Relaxed structures: Fm-3m TiN(100) on Fm-3m CdF2(110)

9 cells of TiN(100) on 4 of CdF2(110), with [01-2] along [1-1-1]; the film is strained by +3.8% and −2.2% in the plane and −0.1% along its normal. The learned potential PET-MAD placed the film on the substrate, for up to three pairs of terminations. DFT then relaxed up to 6 Å on each side of the interface, with the rest of the substrate held and the rest of the film rigid, and the same atoms of each slab alone.

The interface (40 Cd, 80 F, 54 N and 54 Ti atoms), relaxed in r2SCAN+rVV10:
228
Lattice="7.6063 5.3784 0 -7.6063 5.3784 0 0 0 44.8" pbc="T T F"
F 0.003 1.417 7.3
F -3.805 3.964 7.294
F -0.002 3.964 7.294
F 3.801 3.964 7.294
F -3.8 6.795 7.3
F 0.003 6.795 7.3
F 3.806 6.795 7.3
F -0.002 9.342 7.294
Cd -1.9 2.69 7.491
Cd 1.903 2.69 7.491
Cd -1.9 8.069 7.491
Cd 1.903 8.069 7.491
Cd -3.804 5.378 9.141
Cd -0.001 5.378 9.141
Cd 3.802 5.378 9.141
Cd 7.605 5.378 9.141
F -5.707 4.059 9.276
F -1.903 4.059 9.276
F 1.9 4.058 9.276
F 5.703 4.059 9.276
F -5.705 6.697 9.273
F -1.901 6.697 9.273
F 1.902 6.697 9.273
F 5.705 6.697 9.273
F -0.001 1.342 11.122
F -3.805 4.034 11.121
F -0.002 4.034 11.121
F 3.801 4.033 11.121
F -3.804 6.721 11.122
F -0.001 6.721 11.122
F 3.802 6.721 11.122
F -0.002 9.412 11.121
Cd -1.903 2.689 11.157
Cd 1.901 2.689 11.157
Cd -1.903 8.067 11.157
Cd 1.9 8.067 11.157
Cd 0 0 13.023
F -1.902 1.345 13.023
F 1.902 1.345 13.023
F -5.705 4.034 13.023
F -1.902 4.034 13.023
F 1.902 4.034 13.023
F 5.705 4.034 13.023
Cd -3.803 5.378 13.023
Cd 0 5.378 13.023
Cd 3.803 5.378 13.023
F -1.902 6.723 13.023
F 1.902 6.723 13.023
F 0 1.345 14.924
Cd -1.902 2.689 14.924
Cd 1.902 2.689 14.924
F -3.803 4.034 14.924
F 0 4.034 14.924
F 3.803 4.034 14.924
F -3.803 6.723 14.924
F 0 6.723 14.924
F 3.803 6.723 14.924
Cd -1.902 8.068 14.924
Cd 1.902 8.068 14.924
F 0 9.412 14.924
Cd 0 0 16.826
F -1.902 1.345 16.826
F 1.902 1.345 16.826
F -5.705 4.034 16.826
F -1.902 4.034 16.826
F 1.902 4.034 16.826
F 5.705 4.034 16.826
Cd -3.803 5.378 16.826
Cd 0 5.378 16.826
Cd 3.803 5.378 16.826
F -1.902 6.723 16.826
F 1.902 6.723 16.826
F 0 1.345 18.727
Cd -1.902 2.689 18.727
Cd 1.902 2.689 18.727
F -3.803 4.034 18.727
F 0 4.034 18.727
F 3.803 4.034 18.727
F -3.803 6.723 18.727
F 0 6.723 18.727
F 3.803 6.723 18.727
Cd -1.902 8.068 18.727
Cd 1.902 8.068 18.727
F 0 9.412 18.727
F -1.97 4.031 20.61
F 1.942 4.017 20.62
Cd 3.815 5.313 20.622
Cd -7.591 5.381 20.621
Cd -3.84 5.361 20.597
Cd -0.008 5.36 20.586
F -1.908 6.688 20.635
F 1.869 6.681 20.622
F 5.728 6.686 20.637
F -1.882 9.382 20.64
F 1.88 9.393 20.635
F 1.895 1.352 20.7
F -0.005 3.857 22.304
Cd -1.864 2.667 22.436
F 3.771 6.766 22.477
Cd -1.943 7.97 22.499
Cd 1.806 7.963 22.459
F -0.019 9.245 22.504
Cd 1.942 2.718 22.605
F -3.888 3.998 22.567
F 3.836 3.98 22.571
F -3.797 6.673 22.572
F 0.03 1.19 22.71
F -0.062 6.558 22.683
Cd 6.918 4.999 24.283
Cd -4.152 5.369 24.339
Cd 0.125 4.899 24.409
Cd 3.97 6.36 24.594
F -1.446 1.615 24.981
F 2.821 2.083 24.976
F 4.791 4.385 25.029
F -6.243 5.038 25.023
F -2.093 5.771 25.008
F 1.848 6.523 24.979
F -0.529 8.191 25.029
F -3.854 3.253 25.058
N 0.773 1.849 27.037
Ti 2.845 2.146 26.968
N 2.474 4.223 27.031
N 6.716 4.832 27.017
N -4.273 5.413 27.008
Ti -2.149 5.751 27.038
N 4.154 6.609 27.008
Ti -0.466 8.102 26.974
Ti -1.302 1.577 27.059
Ti -3.848 3.338 27.069
N -1.746 3.622 27.069
Ti 0.381 3.91 27.084
Ti 4.609 4.44 27.064
Ti -6.389 5.103 27.074
N -0.068 6.029 27.051
Ti 1.972 6.351 27.06
N -2.598 7.806 27.074
N 1.625 8.408 27.089
N -1.328 1.532 29.093
Ti 0.787 1.831 29.142
N 2.891 2.13 29.079
N -3.864 3.327 29.105
Ti -1.757 3.622 29.141
N 0.363 3.926 29.109
Ti 2.49 4.215 29.126
N 4.59 4.516 29.098
Ti 6.698 4.815 29.126
N -6.399 5.12 29.103
Ti -4.276 5.424 29.128
N -2.172 5.717 29.098
Ti -0.072 6.024 29.143
N 2.044 6.314 29.097
Ti 4.157 6.605 29.114
Ti -2.606 7.805 29.14
N -0.485 8.11 29.094
Ti 1.63 8.412 29.148
Ti -1.326 1.532 31.202
Ti 2.885 2.129 31.208
Ti -3.867 3.321 31.206
Ti 0.362 3.923 31.211
Ti 4.586 4.521 31.197
N 6.697 4.817 31.249
Ti -6.401 5.121 31.2
Ti -2.174 5.717 31.203
Ti 2.046 6.31 31.202
N 4.164 6.61 31.245
Ti -0.481 8.11 31.22
N 0.783 1.831 31.256
N -1.755 3.626 31.257
N 2.474 4.219 31.252
N -4.287 5.418 31.25
N -0.065 6.017 31.258
N -2.599 7.806 31.254
N 1.628 8.405 31.258
N -1.329 1.531 33.325
N 2.897 2.129 33.325
N -3.865 3.324 33.325
N 0.361 3.922 33.325
N 4.587 4.519 33.325
N -6.4 5.117 33.325
N -2.174 5.715 33.325
N 2.051 6.312 33.325
N -0.484 8.105 33.325
Ti 0.781 1.832 33.352
Ti -1.754 3.625 33.352
Ti 2.472 4.222 33.352
Ti 6.697 4.82 33.352
Ti -4.29 5.418 33.352
Ti -0.064 6.015 33.352
Ti 4.162 6.613 33.352
Ti -2.599 7.808 33.352
Ti 1.626 8.406 33.352
Ti -1.331 1.531 35.428
N 0.784 1.829 35.447
Ti 2.895 2.129 35.428
Ti -3.866 3.324 35.428
N -1.752 3.622 35.447
Ti 0.359 3.921 35.428
N 2.474 4.22 35.447
Ti 4.585 4.519 35.428
N 6.7 4.817 35.447
Ti -6.402 5.117 35.428
N -4.287 5.415 35.447
Ti -2.176 5.714 35.428
N -0.062 6.012 35.447
Ti 2.05 6.312 35.428
N 4.164 6.61 35.447
N -2.597 7.805 35.447
Ti -0.486 8.105 35.428
N 1.629 8.403 35.447
Ti 0.784 1.829 37.42
Ti -1.752 3.622 37.42
Ti 2.474 4.22 37.42
Ti 6.7 4.817 37.42
Ti -4.287 5.415 37.42
Ti -0.061 6.013 37.42
Ti 4.164 6.61 37.42
Ti -2.597 7.805 37.42
Ti 1.629 8.403 37.42
N -1.328 1.532 37.59
N 2.897 2.129 37.59
N -3.864 3.325 37.59
N 0.362 3.922 37.59
N 4.588 4.52 37.59
N -6.399 5.117 37.59
N -2.173 5.715 37.59
N 2.052 6.313 37.59
N -0.483 8.105 37.59

The strained slab of Fm-3m TiN(100) alone (54 N and 54 Ti atoms), relaxed in r2SCAN+rVV10:
108
Lattice="7.6063 5.3784 0 -7.6063 5.3784 0 0 0 24" pbc="T T F"
N 0.773 1.772 6.692
N -1.762 3.565 6.692
N 2.464 4.162 6.692
N 6.69 4.76 6.692
N -4.297 5.358 6.692
N -0.072 5.955 6.692
N 4.154 6.553 6.692
N -2.607 7.748 6.692
N 1.619 8.346 6.692
Ti -1.34 1.473 6.858
Ti 2.886 2.071 6.858
Ti -3.875 3.266 6.858
Ti 0.351 3.864 6.858
Ti 4.577 4.461 6.858
Ti -6.41 5.059 6.858
Ti -2.185 5.656 6.858
Ti 2.041 6.254 6.858
Ti -0.494 8.047 6.858
N -1.339 1.473 8.828
N 2.887 2.071 8.828
N -3.875 3.266 8.828
N 0.351 3.863 8.828
N 4.577 4.461 8.828
N -6.41 5.059 8.828
N -2.184 5.656 8.828
N 2.041 6.254 8.828
N -0.494 8.047 8.828
Ti 0.774 1.772 8.87
Ti -1.762 3.565 8.87
Ti 2.464 4.162 8.87
Ti 6.689 4.76 8.87
Ti -4.297 5.358 8.87
Ti -0.072 5.955 8.87
Ti 4.154 6.553 8.87
Ti -2.607 7.748 8.87
Ti 1.619 8.346 8.87
Ti -1.339 1.472 10.924
Ti 2.887 2.07 10.924
Ti -3.874 3.265 10.923
Ti 0.352 3.863 10.923
Ti 4.577 4.461 10.924
Ti -6.41 5.058 10.924
Ti -2.184 5.656 10.924
Ti 2.042 6.253 10.923
Ti -0.494 8.046 10.923
N 0.774 1.772 10.974
N -1.761 3.564 10.974
N 2.464 4.162 10.974
N 6.69 4.759 10.974
N -4.297 5.357 10.974
N -0.071 5.955 10.974
N 4.155 6.552 10.974
N -2.607 7.747 10.974
N 1.619 8.345 10.974
N -1.338 1.472 13.041
N 2.888 2.07 13.041
N -3.873 3.265 13.041
N 0.353 3.863 13.041
N 4.578 4.46 13.041
N -6.409 5.058 13.041
N -2.183 5.655 13.041
N 2.043 6.253 13.041
N -0.492 8.046 13.041
Ti 0.773 1.773 13.067
Ti -1.763 3.566 13.067
Ti 2.463 4.163 13.067
Ti 6.689 4.761 13.067
Ti -4.298 5.359 13.067
Ti -0.072 5.956 13.067
Ti 4.153 6.554 13.067
Ti -2.608 7.749 13.067
Ti 1.618 8.347 13.067
Ti -1.339 1.472 15.144
Ti 2.886 2.07 15.144
Ti -3.875 3.265 15.144
Ti 0.351 3.862 15.144
Ti 4.577 4.46 15.144
Ti -6.41 5.058 15.144
Ti -2.185 5.655 15.144
Ti 2.041 6.253 15.144
Ti -0.494 8.046 15.144
N 0.775 1.77 15.162
N -1.76 3.563 15.162
N 2.465 4.16 15.162
N 6.691 4.758 15.162
N -4.296 5.356 15.162
N -0.07 5.953 15.162
N 4.156 6.551 15.162
N -2.605 7.746 15.162
N 1.62 8.344 15.162
Ti 0.775 1.77 17.135
Ti -1.76 3.563 17.135
Ti 2.466 4.161 17.135
Ti 6.691 4.758 17.135
Ti -4.296 5.356 17.135
Ti -0.07 5.954 17.135
Ti 4.156 6.551 17.135
Ti -2.605 7.746 17.135
Ti 1.62 8.344 17.135
N -1.337 1.473 17.305
N 2.889 2.07 17.305
N -3.872 3.266 17.305
N 0.353 3.863 17.305
N 4.579 4.461 17.305
N -6.408 5.058 17.305
N -2.182 5.656 17.305
N 2.044 6.254 17.305
N -0.492 8.046 17.305
